Relaxed structures from a DFT study of interstitial Cu at the intrinsic stacking fault on (111) in GaP (F-43m)

They can include metastable forms, forms that only their symmetry keeps from distorting, and reference structures, such as a clean host or a free molecule. Many lattices were held, and may come from another functional. Learned potentials proposed many of the starting structures, and made any amorphous part.

A periodic cell with the fault and a point defect at one site (1 Cu, 96 Ga and 96 P atoms, charge +1), relaxed in r2SCAN:
193
Lattice="11.5961 -6.695 0 0 13.3901 0 0 0 25.2799" pbc="T T T"
P 11.59 -6.693 2.342
P 5.794 -3.346 2.341
P 9.658 -3.344 2.341
P 3.861 -0.007 2.34
P 7.729 0.002 2.342
P 11.591 0.004 2.341
P 1.92 3.356 2.339
P 5.803 3.356 2.339
P 9.661 3.351 2.341
P 3.861 6.7 2.342
P 7.728 6.699 2.342
P 1.928 10.044 2.341
Ga 7.727 -4.46 3.127
Ga 11.587 -4.463 3.122
Ga 5.799 -1.117 3.123
Ga 9.661 -1.114 3.127
Ga 3.862 2.235 3.06
Ga 7.733 2.232 3.122
Ga 11.592 2.235 3.127
Ga 1.928 5.589 3.123
Ga 5.795 5.589 3.123
Ga 9.658 5.581 3.127
Ga 3.862 8.931 3.127
Ga 1.924 12.274 3.122
P 7.726 -4.46 5.498
P 11.577 -4.452 5.495
P 5.793 -1.13 5.495
P 9.658 -1.112 5.498
P 3.861 2.234 5.469
P 7.74 2.243 5.495
P 11.591 2.234 5.498
P 1.914 5.591 5.495
P 5.807 5.59 5.495
P 9.66 5.583 5.498
P 3.861 8.928 5.498
P 1.928 12.26 5.495
Ga 7.733 -2.233 6.288
Ga 11.586 -2.226 6.289
Ga 1.885 1.093 6.254
Ga 5.837 1.093 6.256
Ga 9.665 1.116 6.288
Ga 3.86 4.516 6.256
Ga 7.732 4.47 6.289
Ga 11.585 4.462 6.288
Ga 1.928 7.822 6.288
Ga 5.794 7.821 6.288
Ga 9.652 7.811 6.288
Ga 3.861 11.155 6.29
Cu 3.864 2.24 7.858
P 9.653 -5.571 8.655
P 7.724 -2.236 8.656
P 11.576 -2.22 8.654
P 1.907 1.106 8.668
P 5.815 1.105 8.67
P 9.664 1.124 8.656
P 3.859 4.494 8.67
P 7.739 4.475 8.654
P 11.592 4.46 8.656
P 1.92 7.817 8.656
P 5.8 7.818 8.656
P 3.86 11.145 8.655
Ga 5.795 -3.345 9.467
Ga 9.655 -3.346 9.466
Ga 3.86 -0.046 9.495
Ga 7.777 -0.026 9.482
Ga 11.59 0.006 9.467
Ga 9.66 3.35 9.466
Ga 1.885 3.376 9.495
Ga 5.835 3.376 9.495
Ga 7.726 6.702 9.466
Ga 11.541 6.67 9.481
Ga 3.86 6.759 9.482
Ga 1.924 10.044 9.467
P 5.792 -3.344 11.838
P 9.657 -3.345 11.837
P 7.727 0.001 11.844
P 11.59 0.003 11.837
P 9.657 3.35 11.837
P 3.859 6.702 11.844
P 7.724 6.698 11.837
P 11.587 6.697 11.844
P 1.926 10.046 11.837
P 3.859 0.003 11.852
P 1.926 3.351 11.852
P 5.792 3.351 11.852
Ga 9.653 -5.574 12.641
Ga 7.724 -2.233 12.641
Ga 11.583 -2.225 12.643
Ga 1.923 1.117 12.642
Ga 5.795 1.117 12.642
Ga 9.661 1.121 12.641
Ga 3.859 4.47 12.642
Ga 7.731 4.47 12.643
Ga 11.589 4.462 12.64
Ga 1.922 7.816 12.641
Ga 5.795 7.816 12.641
Ga 3.858 11.154 12.643
P 9.656 -5.576 15.011
P 7.723 -2.229 15.011
P 11.587 -2.228 15.012
P 1.924 1.119 15.011
P 5.791 1.119 15.011
P 9.656 1.119 15.011
P 3.858 4.468 15.011
P 7.724 4.467 15.012
P 11.589 4.466 15.011
P 1.925 7.815 15.011
P 5.791 7.814 15.011
P 3.858 11.16 15.012
Ga 5.791 -3.345 15.803
Ga 9.655 -3.345 15.803
Ga 3.858 0.003 15.801
Ga 7.725 0.003 15.802
Ga 11.589 0.004 15.803
Ga 1.924 3.352 15.801
Ga 5.792 3.351 15.802
Ga 9.657 3.351 15.803
Ga 3.858 6.7 15.802
Ga 7.723 6.699 15.803
Ga 11.587 6.697 15.803
Ga 1.925 10.046 15.803
P 9.657 -3.345 18.164
P 3.859 0.002 18.163
P 7.724 0.002 18.163
P 11.59 0.002 18.165
P 1.926 3.35 18.163
P 5.792 3.35 18.164
P 9.657 3.35 18.164
P 3.859 6.698 18.164
P 7.724 6.697 18.164
P 11.59 6.697 18.164
P 1.926 10.045 18.164
P 5.792 10.044 18.165
Ga 11.59 -4.461 18.95
Ga 5.792 -1.114 18.95
Ga 3.859 2.234 18.95
Ga 5.792 5.582 18.95
Ga 1.927 -1.114 18.95
Ga 9.657 -1.114 18.95
Ga 7.725 2.234 18.95
Ga 11.59 2.234 18.951
Ga 1.927 5.582 18.95
Ga 9.657 5.581 18.951
Ga 3.859 8.929 18.951
Ga 7.725 8.929 18.951
P 7.726 -4.461 21.316
P 11.591 -4.461 21.315
P 1.927 -1.114 21.316
P 5.793 -1.114 21.315
P 9.658 -1.114 21.316
P 3.86 2.234 21.315
P 7.725 2.234 21.315
P 11.591 2.233 21.316
P 1.927 5.581 21.315
P 5.793 5.581 21.315
P 9.659 5.581 21.316
P 3.86 8.929 21.316
Ga 9.658 -5.577 22.1
Ga 3.86 -2.23 22.099
Ga 7.726 -2.229 22.1
Ga 11.591 -2.23 22.099
Ga 1.928 1.118 22.099
Ga 5.793 1.118 22.099
Ga 9.658 1.118 22.1
Ga 3.86 4.466 22.099
Ga 7.726 4.466 22.099
Ga 11.591 4.465 22.1
Ga 1.928 7.813 22.1
Ga 5.793 7.812 22.1
P 9.659 -5.577 24.469
P 7.726 -2.229 24.468
P 11.59 -2.228 24.467
P 1.928 1.118 24.468
P 5.794 1.118 24.468
P 9.659 1.119 24.468
P 3.861 4.467 24.468
P 7.728 4.467 24.467
P 11.592 4.466 24.468
P 1.928 7.813 24.468
P 5.794 7.813 24.468
P 3.861 11.159 24.467
Ga 3.861 0.001 25.245
Ga 1.927 3.351 25.245
Ga 5.796 3.351 25.245
Ga 11.591 -6.693 25.25
Ga 5.795 -3.345 25.251
Ga 9.658 -3.345 25.251
Ga 7.727 0.002 25.251
Ga 11.592 0.003 25.25
Ga 9.66 3.35 25.251
Ga 3.861 6.699 25.251
Ga 7.727 6.698 25.251
Ga 1.928 10.045 25.251

A periodic cell with the fault and a point defect at one site (1 Cu, 96 Ga and 96 P atoms, charge +1), relaxed in r2SCAN:
193
Lattice="11.5961 -6.695 0 0 13.3901 0 0 0 25.2799" pbc="T T T"
P 9.662 -3.348 2.353
P 0 0 2.352
P 3.864 0 2.352
P 7.728 0 2.351
P 11.595 -0.001 2.353
P 1.932 3.347 2.352
P 5.796 3.347 2.352
P 9.662 3.347 2.353
P 3.864 6.693 2.351
P 7.729 6.694 2.353
P 1.931 10.042 2.353
P 5.797 10.042 2.353
Ga 7.73 -4.464 3.137
Ga 1.932 -1.116 3.137
Ga 5.796 -1.116 3.137
Ga 9.661 -1.116 3.137
Ga -0.001 2.232 3.137
Ga 3.864 2.231 3.138
Ga 7.729 2.231 3.137
Ga 11.595 2.231 3.137
Ga 1.932 5.578 3.137
Ga 5.797 5.578 3.137
Ga 9.663 5.579 3.137
Ga 3.864 8.925 3.137
P 7.73 -4.464 5.503
P 1.932 -1.116 5.504
P 5.797 -1.116 5.504
P 9.662 -1.116 5.503
P -0.001 2.232 5.504
P 3.865 2.231 5.505
P 7.729 2.232 5.504
P 1.931 5.579 5.504
P 5.797 5.578 5.504
P 9.663 5.579 5.503
P -0.001 8.926 5.503
P 3.865 8.926 5.503
Ga 9.662 -5.579 6.285
Ga 7.73 -2.232 6.285
Ga 11.595 -2.232 6.287
Ga 1.932 1.116 6.286
Ga 5.797 1.115 6.286
Ga 9.663 1.116 6.285
Ga 3.864 4.463 6.286
Ga 7.731 4.464 6.287
Ga 1.932 7.811 6.285
Ga 5.798 7.81 6.285
Ga -0.001 11.157 6.285
Ga 3.864 11.158 6.287
P 9.661 -5.578 8.653
P 7.73 -2.233 8.653
P 11.594 -2.23 8.656
P 1.931 1.116 8.656
P 5.798 1.116 8.656
P 9.664 1.117 8.653
P 3.865 4.464 8.656
P 7.731 4.464 8.656
P 1.931 7.812 8.653
P 5.799 7.812 8.653
P -0.001 11.157 8.653
P 3.865 11.157 8.656
Ga 5.799 -3.348 9.442
Ga 9.662 -3.348 9.441
Ga 3.865 -0.001 9.439
Ga 7.733 -0.001 9.435
Ga 1.931 3.348 9.439
Ga 5.798 3.348 9.439
Ga 9.664 3.347 9.442
Ga -0.001 6.697 9.442
Ga 3.865 6.699 9.435
Ga 7.73 6.697 9.441
Ga 11.593 6.694 9.435
Ga 1.931 10.042 9.441
P 5.801 -3.348 11.825
P 9.66 -3.35 11.824
P 3.865 0 11.824
P 7.742 -0.007 11.818
P 1.931 3.348 11.824
P 5.798 3.348 11.825
P 9.665 3.345 11.825
P 0 6.699 11.825
P 3.865 6.71 11.818
P 7.729 6.699 11.825
P 11.583 6.688 11.818
P 1.928 10.042 11.824
Ga 9.661 -5.579 12.619
Ga 7.731 -2.233 12.619
Ga 11.592 -2.23 12.599
Ga 1.915 1.107 12.59
Ga 5.813 1.106 12.59
Ga 9.664 1.116 12.619
Ga 3.864 4.482 12.591
Ga 7.733 4.465 12.6
Ga 11.595 4.462 12.619
Ga 1.931 7.812 12.619
Ga 5.798 7.812 12.619
Ga 3.864 11.155 12.6
P 9.663 -5.572 15.002
P 7.725 -2.235 15.002
P 11.551 -2.206 14.982
P 1.887 1.09 14.988
P 5.845 1.089 14.989
P 9.664 1.123 15.002
Cu 3.867 2.234 15.032
P 3.865 4.519 14.989
P 7.774 4.489 14.982
P 1.926 7.808 15.002
P 5.804 7.809 15.003
P 3.865 11.108 14.982
P 0.005 11.156 15.002
Ga 9.65 -3.35 15.81
Ga 3.866 -0.123 15.845
Ga 7.787 -0.032 15.847
Ga 11.592 0.013 15.81
Ga 9.676 3.346 15.81
Ga 1.826 3.411 15.845
Ga 5.905 3.41 15.846
Ga 7.735 6.708 15.81
Ga 11.541 6.664 15.847
Ga 3.865 6.762 15.848
Ga 1.924 10.033 15.81
Ga 5.806 10.034 15.81
P 9.659 -3.345 18.171
P 0 0 18.192
P 3.864 -0.012 18.187
P 7.73 0 18.192
P 11.592 0.002 18.171
P 9.666 3.35 18.171
P 1.921 3.354 18.187
P 5.808 3.354 18.188
P 3.865 6.695 18.193
P 7.734 6.697 18.171
P 1.932 10.038 18.171
P 5.797 10.039 18.171
Ga 7.73 -4.463 18.968
Ga 11.582 -4.46 18.977
Ga 5.801 -1.128 18.977
Ga 9.667 -1.119 18.974
Ga 3.864 2.232 18.953
Ga 7.743 2.235 18.977
Ga 1.923 5.589 18.977
Ga 5.807 5.589 18.977
Ga 9.658 5.577 18.974
Ga -0.001 8.927 18.968
Ga 3.865 8.932 18.974
Ga 1.928 12.261 18.977
P 7.729 -4.463 21.328
P 11.593 -4.463 21.333
P 5.797 -1.118 21.333
P 9.663 -1.116 21.332
P 3.864 2.232 21.316
P 7.732 2.232 21.333
P 1.93 5.581 21.333
P 5.799 5.58 21.334
P 9.662 5.579 21.332
P -0.001 8.926 21.328
P 3.865 8.927 21.332
P 1.931 12.272 21.333
Ga 7.731 -2.233 22.121
Ga 11.594 -2.232 22.124
Ga 1.932 1.116 22.116
Ga 5.797 1.116 22.116
Ga 9.664 1.115 22.122
Ga 3.864 4.463 22.116
Ga 7.731 4.464 22.124
Ga 11.594 4.461 22.122
Ga 1.931 7.813 22.122
Ga 5.798 7.813 22.122
Ga 9.66 7.81 22.122
Ga 3.864 11.157 22.124
P 7.729 -2.233 24.482
P 11.595 -2.232 24.483
P 1.932 1.116 24.478
P 5.795 1.116 24.478
P 9.662 1.115 24.482
P 3.864 4.461 24.478
P 7.729 4.463 24.483
P 11.594 4.462 24.482
P 1.931 7.81 24.482
P 5.797 7.811 24.482
P 9.662 7.81 24.482
P 3.864 11.158 24.483
Ga 5.797 -3.348 25.27
Ga 9.662 -3.348 25.269
Ga -0.001 0 25.268
Ga 3.864 0 25.268
Ga 7.728 0 25.267
Ga 11.595 0 25.27
Ga 1.932 3.347 25.268
Ga 5.796 3.347 25.268
Ga 9.662 3.347 25.269
Ga 3.864 6.693 25.267
Ga 7.729 6.695 25.269
Ga 1.931 10.042 25.269

A periodic cell with the fault and a point defect at one site (1 Cu, 96 Ga and 96 P atoms, charge +1), relaxed in r2SCAN:
193
Lattice="11.5961 -6.695 0 0 13.3901 0 0 0 25.2799" pbc="T T T"
P 5.801 -3.346 2.352
P 9.666 -3.346 2.352
P 0.002 0.002 2.352
P 3.868 0.002 2.351
P 7.733 0.002 2.351
P 1.935 3.35 2.351
P 5.8 3.35 2.352
P 9.666 3.349 2.351
P 0.002 6.697 2.352
P 3.868 6.697 2.352
P 7.733 6.697 2.351
P 1.935 10.045 2.352
Ga 7.733 -4.462 3.138
Ga 1.935 -1.114 3.138
Ga 5.801 -1.114 3.138
Ga 9.666 -1.114 3.139
Ga 0.003 2.234 3.138
Ga 3.867 2.234 3.138
Ga 7.733 2.233 3.138
Ga 1.935 5.582 3.138
Ga 5.8 5.581 3.138
Ga 9.665 5.581 3.138
Ga 0.002 8.929 3.138
Ga 3.868 8.929 3.139
P 7.732 -4.462 5.504
P 1.934 -1.114 5.504
P 5.8 -1.115 5.503
P 9.665 -1.115 5.504
P 0.002 2.233 5.504
P 3.867 2.233 5.504
P 7.732 2.233 5.504
P 1.934 5.581 5.503
P 5.8 5.58 5.504
P 9.665 5.58 5.503
P 0.002 8.928 5.504
P 3.867 8.928 5.504
Ga 9.665 -5.578 6.287
Ga 3.867 -2.23 6.287
Ga 7.733 -2.23 6.287
Ga 1.935 1.117 6.288
Ga 5.8 1.116 6.287
Ga 9.665 1.117 6.288
Ga 0.002 4.464 6.287
Ga 3.867 4.465 6.287
Ga 7.733 4.465 6.287
Ga 1.935 7.812 6.287
Ga 5.8 7.812 6.288
Ga 0.002 11.159 6.287
P 9.665 -5.578 8.655
P 3.868 -2.232 8.655
P 7.733 -2.231 8.654
P 1.935 1.117 8.657
P 5.802 1.117 8.655
P 9.666 1.116 8.655
P 0.001 4.465 8.655
P 3.869 4.465 8.655
P 7.734 4.464 8.654
P 1.935 7.811 8.654
P 5.801 7.812 8.655
P 0.002 11.158 8.655
Ga 5.802 -3.347 9.443
Ga 9.665 -3.346 9.441
Ga 0.001 -0.001 9.439
Ga 3.87 0 9.439
Ga 7.734 0 9.443
Ga 5.802 3.349 9.441
Ga 9.665 3.348 9.443
Ga 1.935 3.351 9.439
Ga 0.003 6.697 9.443
Ga 3.868 6.697 9.443
Ga 7.733 6.695 9.443
Ga 1.936 10.042 9.441
P 5.803 -3.347 11.824
P 9.665 -3.345 11.822
P 3.878 -0.004 11.825
P 7.736 0.001 11.824
P 9.666 3.348 11.824
P 1.937 3.359 11.825
P 5.805 3.35 11.822
P 0.003 6.698 11.824
P 3.87 6.698 11.824
P 7.733 6.696 11.824
P 11.591 6.691 11.825
P 1.937 10.041 11.822
Ga 9.661 -5.574 12.612
Ga 7.733 -2.229 12.616
Ga 11.593 -2.227 12.612
Ga 1.937 1.117 12.553
Ga 5.808 1.122 12.612
Ga 9.667 1.117 12.617
Ga 3.876 4.468 12.612
Ga 7.736 4.466 12.616
Ga 1.937 7.81 12.616
Ga 5.802 7.812 12.617
Ga 0.005 11.152 12.612
Ga 3.869 11.152 12.612
P 9.656 -5.568 14.994
P 7.736 -2.228 14.997
P 11.588 -2.22 14.994
P 1.939 1.119 14.975
P 5.819 1.127 14.995
P 9.67 1.119 14.998
P 3.887 4.475 14.994
P 7.738 4.467 14.997
P 1.939 7.812 14.998
P 5.805 7.814 14.998
P 0.007 11.144 14.994
P 3.872 11.144 14.994
Ga 5.812 -3.349 15.79
Ga 9.665 -3.341 15.791
Ga 3.916 -0.023 15.758
Ga 7.744 0 15.79
Ga 9.664 3.347 15.789
Ga 1.939 3.402 15.758
Ga 5.81 3.354 15.791
Ga 0.007 6.706 15.79
Ga 3.873 6.706 15.79
Ga 7.731 6.694 15.789
Ga 11.56 6.673 15.758
Ga 1.94 10.039 15.791
Cu 1.942 1.121 17.376
P 5.804 -3.352 18.158
P 9.656 -3.336 18.156
P 3.897 -0.012 18.171
P 7.744 0.008 18.157
P 9.671 3.343 18.157
P 1.939 3.38 18.17
P 5.819 3.359 18.156
P 0 6.701 18.158
P 3.88 6.702 18.157
P 7.732 6.703 18.157
P 11.58 6.685 18.17
P 1.939 10.03 18.156
Ga 7.735 -4.462 18.962
Ga 11.561 -4.435 18.99
Ga 5.858 -1.142 18.979
Ga 9.671 -1.11 18.962
Ga 7.74 2.233 18.962
Ga 3.914 2.259 18.989
Ga 1.94 5.644 18.979
Ga 5.805 5.586 18.962
Ga 9.619 5.553 18.978
Ga 0.004 8.929 18.962
Ga 3.875 8.929 18.963
Ga 1.94 12.228 18.99
P 7.735 -4.459 21.323
P 1.938 -1.113 21.338
P 5.804 -1.113 21.332
P 9.668 -1.111 21.323
P 0.006 2.235 21.338
P 3.871 2.235 21.338
P 7.738 2.236 21.323
P 1.938 5.583 21.332
P 5.805 5.584 21.323
P 9.67 5.583 21.331
P 0.006 8.928 21.323
P 3.872 8.929 21.323
Ga 9.662 -5.575 22.121
Ga 3.873 -2.234 22.121
Ga 7.741 -2.23 22.12
Ga 1.939 1.12 22.123
Ga 5.811 1.12 22.12
Ga 9.669 1.119 22.117
Ga 0.001 4.472 22.121
Ga 3.875 4.472 22.12
Ga 7.733 4.465 22.12
Ga 1.939 7.819 22.121
Ga 5.804 7.814 22.117
Ga 0.003 11.155 22.121
P 9.667 -5.576 24.48
P 3.871 -2.229 24.48
P 7.735 -2.229 24.48
P 1.937 1.119 24.481
P 5.804 1.119 24.48
P 9.668 1.119 24.478
P 0.004 4.468 24.48
P 3.87 4.468 24.48
P 7.735 4.467 24.48
P 1.937 7.815 24.48
P 5.803 7.814 24.478
P 0.004 11.161 24.48
Ga 5.803 -3.345 25.27
Ga 9.668 -3.344 25.27
Ga 0.003 0.003 25.269
Ga 3.871 0.003 25.268
Ga 7.737 0.003 25.269
Ga 1.937 3.353 25.269
Ga 5.803 3.351 25.27
Ga 9.667 3.35 25.269
Ga 0.004 6.699 25.27
Ga 3.871 6.7 25.269
Ga 7.734 6.699 25.269
Ga 1.938 10.046 25.27
